Relaxed structures: I4/mmm In(110) on P63/mmc Zn(0001)

5 cells of In(110) on 9 of Zn(0001), with [1-10] along [1-100]; the film is strained by +0.2% and −2.7% in the plane and +3.0% along its normal. The learned potential PET-MAD placed the film on the substrate, for up to three pairs of terminations. DFT then relaxed up to 6 Å on each side of the interface, with the rest of the substrate held and the rest of the film rigid, and the same atoms of each slab alone.

The interface (In25Zn45), relaxed in r2SCAN+rVV10:
70
Lattice="0 4.5514 0 -11.8249 -2.2757 0 0 0 34.56" pbc="T T F"
Zn -10.519 -1.517 6.628
Zn -7.891 -1.517 6.628
Zn -9.205 0.759 6.628
Zn -6.577 0.759 6.628
Zn -3.949 0.759 6.628
Zn -1.322 0.759 6.628
Zn -5.263 3.034 6.628
Zn -2.636 3.034 6.628
Zn -0.008 3.034 6.628
Zn -9.202 -0.759 9.005
Zn -6.574 -0.759 9.005
Zn -3.947 -0.759 9.005
Zn -10.516 1.516 9.005
Zn -7.888 1.516 9.005
Zn -5.261 1.516 9.005
Zn -2.633 1.516 9.005
Zn -0.005 1.516 9.005
Zn -1.319 3.792 9.005
Zn -10.511 -1.517 11.302
Zn -7.883 -1.517 11.302
Zn -9.197 0.759 11.302
Zn -6.569 0.759 11.302
Zn -3.942 0.759 11.302
Zn -1.314 0.759 11.302
Zn -5.255 3.034 11.302
Zn -2.628 3.034 11.302
Zn 0 3.034 11.302
Zn -9.194 -0.755 13.604
Zn -3.939 -0.751 13.603
Zn -6.573 -0.745 13.585
Zn -10.508 1.529 13.593
Zn -7.884 1.53 13.59
Zn -5.257 1.531 13.59
Zn -2.628 1.525 13.604
Zn -0.004 1.53 13.585
Zn -1.319 3.809 13.583
Zn -9.197 0.744 15.906
Zn -3.935 0.749 15.936
Zn -6.566 0.774 15.915
Zn -5.261 3.047 15.927
Zn -2.634 3.023 15.944
Zn -0.001 3.054 15.888
Zn -10.509 -1.516 15.952
Zn -1.309 0.766 15.97
Zn -7.889 3.028 15.99
In -11.672 -0.411 18.586
In -6.903 -0.405 18.61
In -2.201 -0.344 18.614
In -4.559 1.911 18.598
In -9.281 1.956 18.587
In -4.561 -0.363 20.948
In -9.301 -0.345 20.922
In -11.641 1.897 20.934
In -6.924 1.896 20.947
In -2.191 1.923 20.948
In -11.64 -0.36 23.428
In -6.91 -0.36 23.428
In -2.18 -0.361 23.428
In -9.275 1.915 23.428
In -4.545 1.915 23.428
In -9.276 -0.366 25.794
In -4.546 -0.366 25.794
In -11.641 1.909 25.794
In -6.911 1.909 25.794
In -2.181 1.909 25.794
In -11.641 -0.363 28.18
In -6.911 -0.363 28.18
In -2.181 -0.363 28.18
In -9.276 1.912 28.18
In -4.546 1.912 28.18

The strained slab of I4/mmm In(110) alone (In25), relaxed in r2SCAN+rVV10:
25
Lattice="0 4.5514 0 -11.8249 -2.2757 0 0 0 23.04" pbc="T T F"
In -11.643 -0.357 6.712
In -6.913 -0.357 6.712
In -2.183 -0.357 6.712
In -9.278 1.918 6.712
In -4.548 1.918 6.712
In -9.277 -0.358 9.083
In -4.547 -0.358 9.083
In -11.642 1.918 9.083
In -6.912 1.918 9.083
In -2.183 1.918 9.083
In -11.64 -0.358 11.52
In -6.91 -0.358 11.52
In -2.18 -0.357 11.52
In -9.275 1.918 11.52
In -4.545 1.918 11.52
In -9.276 -0.363 13.886
In -4.546 -0.363 13.886
In -11.641 1.912 13.886
In -6.911 1.912 13.886
In -2.181 1.912 13.886
In -11.641 -0.36 16.271
In -6.911 -0.36 16.271
In -2.181 -0.36 16.271
In -9.276 1.915 16.271
In -4.546 1.915 16.271
